Relaxed surfaces of Ni5Pt7 (P4/mmm)

Miller indices refer to the conventional cell with roughly a = 3.8 Å, c = 11.0 Å. A slab's termination, or an adsorbate's site, needn't be the most stable one. Unless it was free, the lattice is the bulk crystal's, which may come from another functional.

A (113) slab (25 Ni and 35 Pt atoms, net moment 37.7 μB), relaxed in r2SCAN:
60
Lattice="5.4274 0 0 2.7137 13.7005 0 0 0 23.0966" pbc="T T F"
Pt 1.369 6.5 7.131
Pt 4.058 6.5 7.131
Pt 1.357 2.017 7.195
Pt 4.07 2.017 7.195
Ni 2.714 4.234 7.164
Ni 5.427 4.242 7.171
Pt 2.714 8.829 7.176
Pt 4.077 11.213 7.243
Pt 6.777 11.213 7.243
Ni 2.714 13.412 7.244
Ni 5.427 13.409 7.233
Ni 5.427 8.838 7.253
Ni 2.714 2.638 9.308
Ni 5.427 2.631 9.291
Pt 1.355 4.88 9.319
Pt 4.072 4.88 9.319
Ni 2.714 7.26 9.309
Pt 1.354 0.383 9.383
Pt 4.073 0.383 9.383
Pt 5.427 7.245 9.385
Ni 2.714 11.836 9.364
Ni 5.427 11.845 9.356
Pt 4.063 9.609 9.48
Pt 6.792 9.609 9.48
Pt 1.36 3.251 11.447
Pt 4.068 3.251 11.447
Ni 2.714 1.022 11.497
Ni 5.427 1.031 11.527
Pt 2.714 5.638 11.548
Ni 5.427 5.638 11.548
Pt 4.071 12.488 11.548
Pt 6.784 12.488 11.548
Pt 4.068 8.024 11.649
Pt 6.787 8.024 11.649
Ni 5.427 10.244 11.57
Ni 2.714 10.253 11.6
Pt 1.365 1.666 13.617
Pt 4.063 1.666 13.617
Pt 5.427 4.03 13.712
Pt 4.073 10.893 13.713
Pt 6.782 10.893 13.713
Ni 2.714 13.131 13.741
Ni 5.427 13.14 13.732
Ni 2.714 4.015 13.787
Pt 1.355 6.396 13.777
Pt 4.072 6.396 13.777
Ni 2.714 8.637 13.788
Ni 5.427 8.644 13.806
Ni 5.427 2.438 15.843
Pt 1.35 0.062 15.854
Pt 4.077 0.062 15.854
Pt 2.714 2.447 15.921
Ni 2.714 7.041 15.933
Ni 5.427 7.034 15.926
Pt 4.07 9.258 15.902
Pt 6.785 9.258 15.902
Ni 2.714 11.567 15.863
Ni 5.427 11.564 15.852
Pt 1.369 4.776 15.966
Pt 4.058 4.776 15.966

A (112) slab (25 Ni and 35 Pt atoms, net moment 36.9 μB), relaxed in r2SCAN with the first 22 atoms held:
60
Lattice="5.4274 0 0 0 12.2834 0 0 0 25.9533" pbc="T T F"
Pt 1.357 11.044 10.837
Pt 4.071 11.044 10.837
Pt 0 8.686 11.189
Ni 2.714 8.686 11.189
Pt 1.357 6.329 11.54
Pt 4.071 6.329 11.54
Ni 0 4.149 11.979
Ni 2.714 4.152 11.98
Pt 1.357 1.945 12.406
Pt 4.071 1.945 12.406
Ni 0 12.021 12.831
Ni 2.714 12.024 12.833
Pt 1.357 9.845 13.272
Pt 4.071 9.845 13.272
Ni 0 7.487 13.623
Pt 2.714 7.487 13.623
Pt 1.357 5.13 13.974
Pt 4.071 5.13 13.974
Ni 0 2.953 14.415
Ni 2.714 2.95 14.413
Pt 1.357 0.746 14.84
Pt 4.071 0.746 14.84
Ni 0 6.39 7.343
Ni 2.714 6.397 7.329
Pt 1.357 4.263 7.572
Pt 4.071 4.263 7.572
Ni 0 2.085 8.009
Ni 2.714 2.085 8.02
Pt 1.347 12.238 8.38
Pt 4.08 12.238 8.38
Pt 2.714 9.918 8.727
Ni 0 9.934 8.779
Pt 1.354 7.672 9.033
Pt 4.073 7.672 9.033
Ni 0 5.387 9.524
Ni 2.714 5.387 9.522
Pt 1.357 3.145 10.016
Pt 4.07 3.145 10.016
Ni 0 0.936 10.374
Ni 2.714 0.931 10.37
Ni 0 10.829 15.29
Ni 2.714 10.818 15.283
Pt 1.356 8.624 15.681
Pt 4.072 8.624 15.681
Pt 0 6.287 16.018
Ni 2.714 6.289 16.074
Pt 1.36 3.92 16.356
Pt 4.067 3.92 16.356
Ni 0 1.684 16.888
Ni 2.714 1.692 16.892
Pt 1.356 11.746 17.283
Pt 4.071 11.746 17.283
Ni 0 9.596 17.685
Ni 2.714 9.611 17.689
Pt 1.367 7.384 18.111
Pt 4.06 7.384 18.111
Ni 0 5.113 18.427
Pt 2.714 5.135 18.503
Pt 1.341 2.843 18.765
Pt 4.086 2.843 18.765

A (001) slab (5 Ni and 7 Pt atoms, net moment 7.6 μB), relaxed in r2SCAN with the first 4 atoms held:
12
Lattice="3.8378 0 0 0 3.8378 0 0 0 23.2798" pbc="T T F"
Pt 1.919 0 10.66
Pt 0 1.919 10.66
Ni 0 0 12.449
Ni 1.919 1.919 12.452
Pt 1.919 0 7.14
Pt 0 1.919 7.14
Ni 0 0 8.858
Ni 1.919 1.919 8.855
Pt 1.919 0 14.218
Pt 0 1.919 14.218
Ni 0 0 16.031
Pt 1.919 1.919 16.151

A (110) slab (20 Ni and 28 Pt atoms, net moment 29.1 μB), relaxed in r2SCAN with the first 18 atoms held:
48
Lattice="5.4274 0 0 0 11.0193 0 0 0 25.0748" pbc="T T F"
Pt 1.357 1.959 11.181
Pt 4.071 1.959 11.181
Pt 1.357 5.51 11.181
Pt 4.071 5.51 11.181
Pt 1.357 9.06 11.181
Pt 4.071 9.06 11.181
Pt 0 0 12.537
Ni 2.714 0 12.537
Ni 0 3.717 12.537
Ni 2.714 3.721 12.537
Ni 0 7.302 12.537
Ni 2.714 7.298 12.537
Pt 1.357 1.959 13.894
Pt 4.071 1.959 13.894
Pt 1.357 5.51 13.894
Pt 4.071 5.51 13.894
Pt 1.357 9.06 13.894
Pt 4.071 9.06 13.894
Ni 0 3.605 7.438
Ni 2.714 3.595 7.455
Pt 0 10.442 7.627
Ni 2.714 10.389 7.578
Pt 1.364 8.223 7.931
Pt 4.063 8.223 7.931
Pt 1.353 1.649 8.352
Pt 4.075 1.649 8.352
Pt 1.357 5.513 8.415
Pt 4.071 5.513 8.415
Ni 0 3.669 9.779
Ni 2.714 3.673 9.792
Ni 0 7.29 9.858
Ni 2.714 7.304 9.856
Pt 2.714 10.943 9.92
Ni 0 10.963 9.977
Pt 2.714 0.019 15.338
Ni 0 3.777 15.27
Ni 2.714 3.773 15.27
Ni 0 7.313 15.259
Ni 2.714 7.316 15.251
Ni 0 0.039 15.359
Pt 1.338 2.011 16.533
Pt 4.09 2.011 16.533
Pt 1.357 5.543 16.622
Pt 4.071 5.543 16.622
Pt 1.339 9.149 16.629
Pt 4.088 9.149 16.629
Ni 2.714 7.352 17.747
Ni 0 7.348 17.765
